Relaxed surfaces of LaMn2Si2 (I4/mmm)

Miller indices refer to the conventional cell with roughly a = 4.0 Å, c = 10.4 Å. A slab's termination, or an adsorbate's site, needn't be the most stable one. Unless it was free, the lattice is the bulk crystal's, which may come from another functional.

A (103) slab (8 La, 16 Mn and 16 Si atoms), relaxed in PBEsol:
40
Lattice="3.9703 0 0 0 15.8562 0 0 0 24.8127" pbc="T T F"
Mn 1.985 1.647 8.056
Mn 0 9.575 8.056
Si 0 7.271 8.233
Si 1.985 15.199 8.233
La 1.985 4.99 8.457
La 0 12.918 8.457
Si 0 2.6 8.834
Si 1.985 10.528 8.834
Mn 0 0.219 9.128
Mn 1.985 8.147 9.128
Mn 0 6.639 10.48
Mn 1.985 14.567 10.48
Si 0 4.316 10.778
Si 1.985 12.244 10.778
La 1.985 1.958 11.135
La 0 9.886 11.135
Si 1.985 7.502 11.381
Si 0 15.43 11.381
Mn 1.985 5.168 11.735
Mn 0 13.096 11.735
Mn 0 3.704 13.078
Mn 1.985 11.632 13.078
Si 0 1.371 13.432
Si 1.985 9.299 13.432
La 0 6.915 13.678
La 1.985 14.843 13.678
Si 1.985 4.557 14.035
Si 0 12.485 14.035
Mn 1.985 2.233 14.333
Mn 0 10.161 14.333
Mn 0 0.725 15.685
Mn 1.985 8.653 15.685
Si 1.985 6.273 15.979
Si 0 14.201 15.979
La 0 3.882 16.356
La 1.985 11.81 16.356
Si 1.985 1.602 16.58
Si 0 9.53 16.58
Mn 0 7.226 16.757
Mn 1.985 15.154 16.757

A (112) slab (10 La, 20 Mn and 20 Si atoms), relaxed in PBEsol:
50
Lattice="5.6148 0 0 0 11.8776 0 0 0 26.8117" pbc="T T F"
Si 0 0.145 7.964
Si 0 6.084 7.964
La 2.807 1.317 8.35
La 2.807 7.255 8.35
Mn 1.33 4.285 8.595
Mn 4.284 4.285 8.595
Mn 1.33 10.224 8.595
Mn 4.284 10.224 8.595
Si 0 2.376 9.048
Si 0 8.315 9.048
Si 2.807 4.81 10.354
Si 2.807 10.749 10.354
Mn 1.412 2.964 10.863
Mn 4.203 2.964 10.863
Mn 1.412 8.903 10.863
Mn 4.203 8.903 10.863
La 0 0.031 11.035
La 0 5.969 11.035
Si 2.807 1.196 11.527
Si 2.807 7.135 11.527
Si 0 3.375 12.701
Si 0 9.314 12.701
Mn 1.431 1.642 13.406
Mn 4.184 1.642 13.406
La 2.807 4.612 13.406
Mn 1.431 7.581 13.406
Mn 4.184 7.581 13.406
La 2.807 10.55 13.406
Si 0 5.848 14.111
Si 0 11.787 14.111
Si 2.807 2.088 15.285
Si 2.807 8.027 15.285
La 0 3.254 15.776
La 0 9.193 15.776
Mn 1.412 0.32 15.948
Mn 4.203 0.32 15.948
Mn 1.412 6.259 15.948
Mn 4.203 6.259 15.948
Si 2.807 4.413 16.458
Si 2.807 10.352 16.458
Si 0 0.909 17.764
Si 0 6.848 17.764
Mn 1.33 4.938 18.217
Mn 4.284 4.938 18.217
Mn 1.33 10.877 18.217
Mn 4.284 10.877 18.217
La 2.807 1.968 18.462
La 2.807 7.907 18.462
Si 0 3.139 18.848
Si 0 9.078 18.848

A (100) slab (6 La, 12 Mn and 12 Si atoms), relaxed in PBEsol:
30
Lattice="3.9703 0 0 0 10.4667 0 0 0 25.5656" pbc="T T F"
Si 1.985 1.318 7.849
Si 1.985 9.15 7.848
La 1.985 5.232 7.859
Mn 0 2.563 8.039
Mn 0 7.904 8.038
La 0 0 9.764
Mn 1.985 2.685 9.826
Mn 1.985 7.782 9.825
Si 0 3.993 9.872
Si 0 6.474 9.872
Si 1.985 1.37 11.771
Mn 0 2.626 11.774
Mn 0 7.84 11.775
Si 1.985 9.096 11.771
La 1.985 5.234 11.858
La 0 0 13.708
Mn 1.985 2.607 13.791
Si 0 3.863 13.794
Si 0 6.604 13.795
Mn 1.985 7.86 13.791
Si 1.985 1.24 15.693
Mn 0 2.549 15.739
Mn 0 7.918 15.741
Si 1.985 9.226 15.694
La 1.985 5.233 15.802
Mn 1.985 2.67 17.526
Mn 1.985 7.796 17.528
La 0 0.001 17.706
Si 0 3.916 17.716
Si 0 6.55 17.717

A (110) slab (8 La, 16 Mn and 16 Si atoms), relaxed in PBEsol:
40
Lattice="5.6148 0 0 0 10.4667 0 0 0 26.8696" pbc="T T F"
Mn 1.404 7.85 7.998
Mn 4.211 7.85 7.998
La 0 0.207 9.119
La 2.807 5.026 9.119
Si 0 6.375 9.273
Si 2.807 9.326 9.273
Si 2.807 1.367 9.425
Si 0 3.866 9.425
Mn 1.404 7.85 10.554
Mn 4.211 7.85 10.554
Mn 1.404 2.617 10.701
Mn 4.211 2.617 10.701
Si 0 1.332 12.026
Si 2.807 3.901 12.026
Si 2.807 6.577 11.955
Si 0 9.123 11.955
La 0 5.254 12.097
La 2.807 10.446 12.097
Mn 1.404 7.85 13.409
Mn 4.211 7.85 13.409
Mn 1.404 2.617 13.461
Mn 4.211 2.617 13.461
La 0 0.021 14.772
La 2.807 5.212 14.772
Si 0 6.566 14.844
Si 2.807 9.134 14.844
Si 2.807 1.344 14.915
Si 0 3.89 14.915
Mn 1.404 7.85 16.169
Mn 4.211 7.85 16.169
Mn 1.404 2.617 16.315
Mn 4.211 2.617 16.315
Si 2.807 6.6 17.445
Si 0 9.1 17.445
Si 0 1.141 17.596
Si 2.807 4.092 17.596
La 0 5.441 17.75
La 2.807 10.259 17.75
Mn 1.404 2.617 18.872
Mn 4.211 2.617 18.872

A (116) slab (14 La, 28 Mn and 28 Si atoms), relaxed in PBEsol:
70
Lattice="5.6148 0 0 0 19.8314 0 0 0 25.2007" pbc="T T F"
Si 0 8.26 8.062
Si 0 18.176 8.062
La 0 5.238 8.222
La 0 15.154 8.222
Mn 1.349 0.217 8.254
Mn 4.266 0.217 8.254
Mn 1.349 10.133 8.254
Mn 4.266 10.133 8.254
Si 0 2.167 8.508
Si 0 12.082 8.508
Si 2.807 5.808 9.266
Si 2.807 15.724 9.266
La 2.807 2.802 9.595
La 2.807 12.718 9.595
Mn 1.491 7.683 9.693
Mn 4.124 7.683 9.693
Mn 1.491 17.599 9.693
Mn 4.124 17.599 9.693
Si 2.807 9.583 10.044
Si 2.807 19.499 10.044
Si 0 3.444 10.742
Si 0 13.36 10.742
La 0 0.362 11.142
Mn 1.407 5.299 11.118
Mn 4.207 5.299 11.118
La 0 10.278 11.142
Mn 1.407 15.214 11.118
Mn 4.207 15.214 11.118
Si 0 7.17 11.43
Si 0 17.086 11.43
Si 2.807 1.122 12.246
Si 2.807 11.038 12.246
Mn 1.378 2.951 12.6
Mn 4.237 2.951 12.6
La 2.807 7.909 12.6
Mn 1.378 12.867 12.6
Mn 4.237 12.867 12.6
La 2.807 17.824 12.6
Si 2.807 4.779 12.954
Si 2.807 14.695 12.954
Si 0 8.647 13.77
Si 0 18.563 13.77
Mn 1.407 0.603 14.082
Mn 4.207 0.603 14.082
La 0 5.539 14.058
Mn 1.407 10.519 14.082
Mn 4.207 10.519 14.082
La 0 15.455 14.058
Si 0 2.458 14.459
Si 0 12.373 14.459
Si 2.807 6.234 15.157
Si 2.807 16.15 15.157
Mn 1.491 8.134 15.508
Mn 4.124 8.134 15.508
Mn 1.491 18.05 15.508
Mn 4.124 18.05 15.508
La 2.807 3.1 15.606
La 2.807 13.015 15.606
Si 2.807 0.094 15.934
Si 2.807 10.009 15.934
Si 0 3.735 16.693
Si 0 13.651 16.693
Mn 1.349 5.684 16.947
Mn 4.266 5.684 16.947
Mn 1.349 15.6 16.947
Mn 4.266 15.6 16.947
La 0 0.663 16.979
La 0 10.579 16.979
Si 0 7.557 17.139
Si 0 17.473 17.139

A (001) slab (2 La, 4 Mn and 4 Si atoms), relaxed in PBEsol with the first 5 atoms held:
10
Lattice="3.9703 0 0 0 3.9703 0 0 0 24.757" pbc="T T F"
Si 1.985 1.985 10.354
La 0 0 11.704
Si 1.985 1.985 13.053
Mn 1.985 0 14.32
Mn 0 1.985 14.32
Si 0 0 7.996
Mn 1.985 0 9.124
Mn 0 1.985 9.124
Si 0 0 15.613
La 1.985 1.985 16.722

A (213) slab (14 La, 28 Mn and 28 Si atoms), relaxed in PBEsol:
70
Lattice="8.8778 0 0 -1.7756 11.7441 0 0 0 25.9257" pbc="T T F"
Mn 0.469 0.703 8.125
La 0.914 3.574 8.103
Mn -0.418 6.575 8.125
La 0.026 9.446 8.103
Si 7.165 1.594 8.17
Si 6.277 7.466 8.17
Si 3.481 5.167 8.542
Si 2.593 11.04 8.542
Mn 2.648 0.791 8.883
Mn 1.76 6.663 8.883
Mn 5.293 1.205 9.441
Mn 4.405 7.077 9.441
Si 3.587 2.847 9.492
Si 2.699 8.719 9.492
La 6.241 4.308 9.642
La 5.354 10.18 9.642
Si 0.023 5.69 10.18
Si -0.865 11.562 10.18
Mn 8.087 1.474 10.266
Mn 7.199 7.346 10.266
Mn 1.804 1.91 10.867
Mn 0.916 7.782 10.867
Si 0.022 3.446 11.181
Si -0.865 9.318 11.181
Si 6.245 0.795 11.536
La 2.696 5.007 11.501
Si 5.357 6.667 11.536
La 1.808 10.879 11.501
Mn 4.442 2.333 11.679
Mn 3.554 8.205 11.679
Mn 7.131 2.724 12.555
Mn 6.243 8.596 12.555
Si 5.342 4.196 12.816
Si 4.454 10.068 12.816
La 0 0 12.963
La -0.888 5.872 12.963
Si 2.648 1.677 13.109
Si 1.761 7.549 13.109
Mn 0.859 3.148 13.37
Mn -0.029 9.02 13.37
Mn 3.548 3.539 14.247
Mn 2.661 9.411 14.247
La 5.294 0.865 14.425
Si 1.745 5.077 14.39
La 4.407 6.737 14.425
Si 0.858 10.949 14.39
Si 7.968 2.427 14.744
Si 7.08 8.299 14.744
Mn 6.186 3.962 15.059
Mn 5.298 9.834 15.059
Si 7.967 0.182 15.745
Mn -0.097 4.398 15.66
Si 7.079 6.054 15.745
Mn -0.985 10.27 15.66
La 1.749 1.564 16.283
La 0.861 7.436 16.283
Si 4.403 3.025 16.434
Si 3.515 8.897 16.434
Mn 2.697 4.667 16.485
Mn 1.809 10.54 16.485
Mn 5.342 5.081 17.043
Mn 4.455 10.954 17.043
Si 4.509 0.705 17.383
Si 3.621 6.577 17.383
La 7.076 2.298 17.823
Si 0.825 4.278 17.756
Mn 7.521 5.169 17.801
La 6.189 8.17 17.823
Si -0.063 10.15 17.756
Mn 6.633 11.041 17.801

A (102) slab (8 La, 16 Mn and 16 Si atoms, net moment 0.9 μB), relaxed in PBEsol:
40
Lattice="3.9703 0 0 0 13.1379 0 0 0 28.2421" pbc="T T F"
Si 0 10.163 7.953
La 1.985 7.87 8.523
Mn 1.985 4.472 8.786
Mn 1.985 10.827 8.849
Si 1.985 2.244 9.428
Si 0 5.562 9.372
La 0 13.065 10.012
Mn 0 3.277 10.111
Mn 0 9.851 10.329
Si 0 7.595 10.932
Si 1.985 10.899 11.143
Mn 1.985 2.03 11.739
Mn 1.985 8.632 11.721
La 1.985 5.367 11.78
Si 0 3.054 12.446
Si 1.985 12.974 12.555
Mn 0 0.859 13.307
Mn 0 7.457 13.3
La 0 10.747 13.433
Si 1.985 8.432 14.071
Si 0 5.276 14.171
La 1.985 2.961 14.809
Mn 1.985 6.25 14.942
Mn 1.985 12.849 14.936
Si 0 0.734 15.687
Si 1.985 10.654 15.796
Mn 0 5.076 16.522
La 0 8.341 16.462
Mn 0 11.678 16.503
Si 0 2.808 17.099
Si 1.985 6.113 17.31
Mn 1.985 3.857 17.913
Mn 1.985 10.43 18.131
La 1.985 0.642 18.23
Si 0 11.464 18.814
Si 1.985 8.146 18.87
Mn 0 2.881 19.393
Mn 0 9.235 19.457
La 0 5.838 19.719
Si 1.985 3.545 20.29

A (001) slab (4 La, 8 Mn and 8 Si atoms), relaxed in PBEsol:
20
Lattice="5.6148 0 0 0 5.6148 0 0 0 26.1067" pbc="T T F"
La 0 0 8.124
Si 2.807 0 9.233
Si 0 2.807 9.233
Mn 1.443 1.443 10.451
Mn 4.172 1.443 10.451
Mn 1.443 4.172 10.451
Mn 4.172 4.172 10.451
Si 0 0 11.632
Si 2.807 2.807 11.78
La 2.807 0 13.054
La 0 2.807 13.054
Si 0 0 14.328
Si 2.807 2.807 14.475
Mn 1.365 1.365 15.656
Mn 4.25 1.365 15.656
Mn 1.365 4.25 15.656
Mn 4.25 4.25 15.656
Si 2.807 0 16.874
Si 0 2.807 16.874
La 2.807 2.807 17.985

A (104) slab (10 La, 20 Mn and 20 Si atoms, net moment 0.3 μB), relaxed in PBEsol with the first 15 atoms held:
50
Lattice="3.9703 0 0 0 19.02 0 0 0 26.5642" pbc="T T F"
Mn 1.985 7.635 12.19
Si 1.985 9.99 12.155
La 0 12.39 12.19
Si 1.985 14.79 12.224
Mn 1.985 17.145 12.19
Si 0 17.842 13.248
La 1.985 1.222 13.282
Si 0 3.623 13.317
Mn 0 5.977 13.282
Mn 0 15.487 13.282
Si 1.985 6.675 14.34
Mn 1.985 4.32 14.375
La 0 9.075 14.375
Si 1.985 11.475 14.409
Mn 1.985 13.83 14.375
Si 1.985 2.321 7.886
La 0 0.113 7.993
Mn 1.985 4.63 8.051
Mn 0 3.071 8.907
La 1.985 7.893 8.902
Si 0 5.475 8.951
Si 0 10.176 9
Mn 0 12.481 9.117
Mn 1.985 10.927 10.003
Si 1.985 13.326 10.007
La 0 15.743 10.017
Si 1.985 18.052 10.008
Mn 1.985 1.394 10.051
Si 0 2.129 11.068
La 1.985 4.524 11.135
Si 0 6.917 11.109
Mn 0 9.257 11.143
Mn 0 18.784 11.089
Mn 0 12.201 15.42
Si 0 0.298 15.476
Mn 0 2.648 15.457
Si 0 14.538 15.46
La 1.985 16.936 15.455
Mn 1.985 1.02 16.449
Si 1.985 3.306 16.476
La 0 5.659 16.541
Si 1.985 8.092 16.537
Mn 1.985 10.498 16.553
Mn 0 8.933 17.444
Si 0 11.244 17.548
La 1.985 13.537 17.649
Mn 0 18.354 17.614
Si 0 15.963 17.653
Si 1.985 0.075 18.493
Mn 1.985 16.792 18.58

A (111) slab (8 La, 16 Mn and 16 Si atoms, net moment 1 μB), relaxed in PBEsol with the first 15 atoms held:
40
Lattice="5.6148 0 0 2.8074 10.8367 0 0 0 26.158" pbc="T T F"
La 2.807 9.382 11.209
Si 5.615 10.686 11.559
Mn 4.211 6.491 11.887
Mn 7.018 6.491 11.887
Si 5.615 2.296 12.216
La 2.807 3.6 12.565
Si 5.615 4.904 12.915
Mn 1.404 0.709 13.243
Mn 4.211 0.709 13.243
Si 2.807 7.351 13.571
La 5.615 8.655 13.921
Si 2.807 9.958 14.271
Mn 4.211 5.764 14.599
Mn 7.018 5.764 14.599
Si 2.807 1.569 14.927
Mn 1.439 2.063 7.943
Mn 4.176 2.063 7.943
Si 2.807 8.803 8.243
La 5.615 9.999 8.381
Si 5.615 0.381 8.851
Mn 4.145 7.241 9.32
Mn 7.085 7.241 9.32
Si 2.807 3.098 9.612
La 5.615 4.387 9.751
Si 2.807 5.536 10.24
Mn 1.392 1.414 10.506
Mn 4.223 1.414 10.506
Si 5.615 8.128 10.92
La 5.615 2.847 15.153
Si 2.807 4.111 15.576
Mn 4.214 10.82 15.929
Mn 7.015 10.82 15.929
Si 5.615 6.724 16.29
La 2.807 8.022 16.734
Si 5.615 9.272 16.852
Mn 1.306 4.943 17.189
Mn 4.309 4.943 17.189
Si 5.615 0.902 17.471
La 2.807 1.989 17.969
Si 5.615 3.266 18.197

A (105) slab (12 La, 24 Mn and 24 Si atoms, net moment 0.3 μB), relaxed in PBEsol with the first 26 atoms held:
60
Lattice="3.9703 0 0 0 22.4416 0 0 0 28.3339" pbc="T T F"
Si 0 6.582 11.792
Si 1.985 17.803 11.792
Mn 0 8.929 11.986
Mn 1.985 20.15 11.986
Mn 1.985 7.173 12.912
Mn 0 18.394 12.912
Si 1.985 9.52 13.107
Si 0 20.741 13.107
La 1.985 0.685 13.375
La 0 11.906 13.375
Si 0 3.07 13.643
Si 1.985 14.291 13.643
Mn 0 5.417 13.838
Mn 1.985 16.638 13.838
Mn 1.985 3.661 14.764
Mn 0 14.882 14.764
Si 1.985 6.008 14.959
Si 0 17.229 14.959
La 0 8.394 15.227
La 1.985 19.614 15.227
Si 1.985 10.779 15.495
Si 0 22 15.495
Mn 0 1.905 15.69
Mn 1.985 13.126 15.69
Mn 1.985 0.149 16.616
Mn 0 11.37 16.616
La 0 0.09 8.003
Si 1.985 2.304 8.114
Mn 1.985 4.587 8.503
Mn 0 2.953 9.203
Si 0 5.342 9.482
La 1.985 7.758 9.669
Si 0 10.037 9.94
La 0 19.023 9.867
Si 1.985 21.269 9.9
Mn 1.985 1.169 10.177
Mn 0 12.311 10.326
Mn 1.985 10.673 11.045
Mn 0 21.895 11.046
Si 0 1.811 11.265
Si 1.985 13.066 11.297
La 1.985 4.187 11.561
La 0 15.476 11.561
Si 1.985 2.444 16.751
Si 0 13.708 16.84
La 0 4.787 17.05
La 1.985 16.108 17.071
Si 1.985 7.204 17.282
Si 0 18.475 17.333
Mn 1.985 9.597 17.546
Mn 0 20.818 17.51
Mn 0 7.945 18.271
Mn 1.985 19.076 18.382
Si 1.985 21.339 18.522
Si 0 10.226 18.641
La 1.985 12.502 18.936
Si 0 14.92 19.163
Mn 0 17.303 19.367
Mn 1.985 15.647 20.173
Si 1.985 17.948 20.327

A (101) slab (6 La, 12 Mn and 12 Si atoms, net moment 2.1 μB), relaxed in PBEsol:
30
Lattice="3.9703 0 0 0 11.1944 0 0 0 26.7765" pbc="T T F"
La 1.985 4.553 8.004
Mn 1.985 1.101 8.938
Si 0 2.364 9.142
Mn 0 6.622 9.072
Si 1.985 7.834 9.226
Si 1.985 10.268 10.106
Si 0 4.631 10.259
Mn 0 0.343 10.559
Mn 1.985 5.875 10.65
La 0 8.425 11.524
La 1.985 2.748 11.563
Mn 1.985 10.827 12.426
Mn 0 5.241 12.496
Si 0 0.773 12.896
Si 1.985 6.433 12.918
Si 0 3.318 13.859
Si 1.985 8.978 13.88
Mn 1.985 4.51 14.281
Mn 0 10.118 14.351
La 0 7.003 15.214
La 1.985 1.326 15.252
Mn 0 3.876 16.127
Mn 1.985 9.408 16.217
Si 1.985 5.12 16.518
Si 0 10.677 16.671
Si 0 1.917 17.551
Si 1.985 7.387 17.635
Mn 1.985 3.129 17.704
Mn 0 8.65 17.838
La 0 5.198 18.772

A (114) slab (12 La, 24 Mn and 24 Si atoms, net moment 1.7 μB), relaxed in PBEsol:
60
Lattice="5.6148 0 0 0 15.3511 0 0 0 27.1249" pbc="T T F"
La 0 0.197 7.933
Si 0 12.567 8.718
Si 2.807 0.833 8.795
Mn 1.334 10.585 8.845
Mn 4.281 10.585 8.845
Mn 1.459 2.75 8.948
Mn 4.156 2.75 8.948
Si 2.807 4.629 8.892
Si 0 8.699 9.028
La 0 5.632 9.61
La 2.807 13.329 9.704
Si 2.807 6.452 10.607
Mn 1.404 0.766 10.715
Mn 4.211 0.766 10.715
Mn 1.504 8.395 10.711
Mn 4.111 8.395 10.711
Si 2.807 10.34 10.693
Si 0 14.218 10.703
Si 0 2.675 10.777
La 0 11.243 11.648
La 2.807 3.577 11.781
Mn 1.428 6.377 12.54
Mn 4.187 6.377 12.54
Si 0 8.254 12.505
Si 2.807 0.59 12.598
Si 2.807 12.183 12.618
Mn 1.393 14.055 12.608
Mn 4.221 14.055 12.608
Si 0 4.513 12.657
La 2.807 9.2 13.531
La 0 1.504 13.594
Si 2.807 6.192 14.468
Si 0 10.115 14.527
Mn 1.414 12 14.517
Mn 4.201 12 14.517
Si 0 13.873 14.507
Si 2.807 2.451 14.62
Mn 1.379 4.328 14.585
Mn 4.236 4.328 14.585
La 0 7.127 15.344
La 2.807 14.812 15.477
Si 2.807 8.029 16.347
Si 0 0.365 16.432
Mn 1.304 2.31 16.414
Mn 4.311 2.31 16.414
Mn 1.404 9.939 16.41
Mn 4.211 9.939 16.41
Si 2.807 11.838 16.422
Si 0 4.253 16.518
La 0 12.727 17.421
La 2.807 5.073 17.514
Si 2.807 2.006 18.097
Si 0 6.075 18.233
Mn 1.348 7.954 18.177
Mn 4.267 7.954 18.177
Mn 1.473 0.12 18.28
Mn 4.142 0.12 18.28
Si 0 9.872 18.33
Si 2.807 13.488 18.407
La 2.807 10.508 19.192

A (113) slab (10 La, 20 Mn and 20 Si atoms, net moment 0.7 μB), relaxed in PBEsol with the first 20 atoms held:
50
Lattice="5.6148 0 0 2.8074 13.4345 0 0 0 26.3287" pbc="T T F"
La 2.807 4.077 11.101
Si 5.615 8.863 11.348
Mn 4.211 6.996 11.648
Mn 7.018 6.996 11.648
Si 5.615 5.129 11.947
La 2.807 9.915 12.194
Si 2.807 1.266 12.442
Mn 4.211 12.833 12.741
Mn 7.018 12.833 12.741
Si 5.615 10.966 13.041
La 5.615 2.317 13.288
Si 2.807 7.103 13.536
Mn 1.404 5.236 13.835
Mn 4.211 5.236 13.835
Si 2.807 3.369 14.134
La 5.615 8.155 14.382
Si 2.807 12.94 14.629
Mn 4.211 11.073 14.928
Mn 7.018 11.073 14.928
Si 2.807 9.206 15.228
La 5.615 0.203 7.912
Si 2.807 4.807 8.163
Mn 1.464 2.926 8.493
Mn 4.151 2.926 8.493
Si 2.807 0.994 8.656
La 5.615 5.88 8.836
Si 2.807 10.751 9.118
Mn 4.076 8.776 9.558
Mn 7.154 8.776 9.558
Si 2.807 6.782 9.735
La 5.615 11.675 9.956
Si 5.615 3.065 10.316
Mn 1.393 1.16 10.553
Mn 4.222 1.16 10.553
Si 2.807 12.714 10.836
La 2.807 0.572 15.414
Si 5.615 5.405 15.758
Mn 1.314 3.474 15.96
Mn 4.301 3.474 15.96
Si 5.615 1.538 16.232
La 2.807 6.361 16.682
Si 5.615 11.3 16.824
Mn 4.306 9.337 17.021
Mn 6.923 9.337 17.021
Si 5.615 7.432 17.316
Si 2.807 3.419 17.691
La 2.807 12.135 17.761
Mn 1.416 1.626 18.095
Mn 4.199 1.626 18.095
Si 5.615 13.215 18.396

A (114) slab (12 La, 24 Mn and 24 Si atoms), relaxed in PBEsol with the first 20 atoms held:
60
Lattice="5.6148 0 0 0 15.3511 0 0 0 26.1981" pbc="T T F"
Si 0 6.755 11.648
Si 2.807 14.431 11.648
Si 0 2.974 11.709
Mn 1.404 4.865 11.679
Mn 4.211 4.865 11.679
Si 2.807 10.649 11.709
Mn 1.404 12.54 11.679
Mn 4.211 12.54 11.679
La 0 0 12.636
La 2.807 7.676 12.636
Si 2.807 0.92 13.623
Mn 1.404 2.811 13.593
Mn 4.211 2.811 13.593
Si 2.807 4.702 13.562
Si 0 8.596 13.623
Mn 1.404 10.486 13.593
Mn 4.211 10.486 13.593
Si 0 12.377 13.562
La 0 5.622 14.55
La 2.807 13.297 14.55
Mn 1.426 1.346 7.975
Mn 4.189 1.346 7.975
Si 2.807 3.218 7.951
Mn 1.382 9.021 7.975
Mn 4.233 9.021 7.975
Si 0 10.893 7.951
Si 0 7.188 8.102
Si 2.807 14.864 8.102
La 0 4.184 8.72
La 2.807 11.86 8.72
Si 0 1.18 9.829
Si 2.807 4.971 9.768
Mn 1.485 6.911 9.822
Mn 4.13 6.911 9.822
Si 2.807 8.856 9.829
Si 0 12.647 9.768
Mn 1.322 14.587 9.822
Mn 4.293 14.587 9.822
La 2.807 2.052 10.791
La 0 9.727 10.791
Mn 1.408 0.787 15.509
Mn 4.207 0.787 15.509
Si 0 2.675 15.496
Si 2.807 6.574 15.504
Mn 1.4 8.463 15.509
Mn 4.215 8.463 15.509
Si 2.807 10.35 15.496
Si 0 14.25 15.504
La 2.807 3.594 16.528
La 0 11.27 16.528
Mn 1.28 6.387 17.296
Mn 4.335 6.387 17.296
Mn 1.527 14.062 17.296
Mn 4.088 14.062 17.296
Si 2.807 0.696 17.42
Si 0 8.371 17.42
Si 0 4.378 17.49
Si 2.807 12.053 17.49
La 0 1.34 18.235
La 2.807 9.015 18.235

A (101) slab (6 La, 12 Mn and 12 Si atoms), relaxed in PBEsol with the first 10 atoms held:
30
Lattice="3.9703 0 0 0 11.1944 0 0 0 25.8485" pbc="T T F"
La 1.985 4.189 11.532
La 0 9.786 11.532
Mn 1.985 1.038 12.46
Mn 0 6.636 12.46
Si 0 2.223 12.91
Si 1.985 7.82 12.91
Si 0 4.747 13.867
Si 1.985 10.344 13.867
Mn 0 0.334 14.316
Mn 1.985 5.932 14.316
La 0 0.293 7.962
La 1.985 5.891 7.962
Mn 1.985 2.469 8.997
Mn 0 8.066 8.997
Si 0 3.728 9.105
Si 1.985 9.325 9.105
Si 1.985 0.491 10.202
Si 0 6.088 10.202
Mn 0 1.744 10.56
Mn 1.985 7.341 10.56
La 1.985 2.783 15.232
La 0 8.38 15.232
Mn 0 5.303 16.146
Mn 1.985 10.9 16.146
Si 0 0.941 16.614
Si 1.985 6.538 16.614
Si 0 3.305 17.501
Si 1.985 8.902 17.501
Mn 1.985 4.515 17.789
Mn 0 10.112 17.789

A (113) slab (10 La, 20 Mn and 20 Si atoms, net moment 4.7 μB), relaxed in PBEsol:
50
Lattice="5.6148 0 0 2.8074 13.4345 0 0 0 26.5761" pbc="T T F"
Mn 5.665 10.177 8.245
Si 2.755 10.547 8.307
La 2.804 1.927 8.484
Si 5.614 6.616 8.698
Mn 1.301 4.679 9.048
Mn 4.308 4.679 9.048
Si 5.611 2.71 9.183
La 2.805 7.632 9.285
Si 5.603 12.311 9.699
Mn 4.162 10.508 10.097
Mn 7.037 10.508 10.147
Si 5.603 8.648 10.273
La 2.799 13.377 10.464
Si 2.804 4.794 10.854
Mn 1.386 2.907 11.098
Mn 4.22 2.906 11.099
Si 2.802 1.049 11.399
La 5.612 5.899 11.696
Si 2.819 10.677 11.98
Mn 4.201 8.777 12.171
Mn 7.03 8.782 12.164
Si 2.804 6.918 12.495
La 5.617 11.682 12.745
Si 5.611 3.041 13.007
Mn 1.395 1.161 13.29
Mn 4.22 1.156 13.286
Si 2.811 12.71 13.569
La 2.805 4.07 13.831
Si 5.619 8.834 14.081
Mn 4.221 6.975 14.405
Mn 7.007 6.97 14.412
Si 5.604 5.075 14.596
La 2.81 9.853 14.881
Si 2.813 1.269 15.177
Mn 4.203 12.846 15.478
Mn 7.037 12.845 15.478
Si 5.618 10.958 15.722
La 5.623 2.374 16.112
Si 2.819 7.104 16.303
Mn 1.385 5.244 16.429
Mn 4.26 5.244 16.479
Si 2.819 3.441 16.877
La 5.617 8.12 17.292
Si 2.811 13.041 17.393
Mn 4.114 11.072 17.528
Mn 7.121 11.073 17.528
Si 2.809 9.136 17.878
La 2.811 0.39 18.092
Si 5.667 5.204 18.269
Mn 2.757 5.574 18.331
